Relaxed structures from a DFT study of gaseous NH2Br; name: bromoamine

They can include metastable forms and fragments. An ion may have rearranged or come apart. Learned potentials proposed many of the starting structures.

The neutral form of NH2Br (1 Br, 2 H and 1 N atoms, singlet), relaxed in ωB97X-D3(BJ):
4
pbc="F F F"
N 0.111 0.01 -0.428
H -0.423 -0.855 -0.425
H -0.571 0.763 -0.432
Br 0.882 0.083 1.285

The cation of NH2Br (1 Br, 2 H and 1 N atoms, charge +1, doublet), relaxed in ωB97X-D3(BJ):
4
pbc="F F F"
N -0.151 0.032 0.095
H -0.723 -0.748 0.414
H -0.421 0.991 0.305
Br 1.294 -0.275 -0.813

The anion of NH2Br (1 Br, 2 H and 1 N atoms, charge -1, doublet), relaxed in ωB97X-D3(BJ):
4
pbc="F F F"
N -1.102 0.017 -0.411
H -1.114 -0.568 0.434
H -0.101 0.281 -0.434
Br 2.316 0.271 0.411
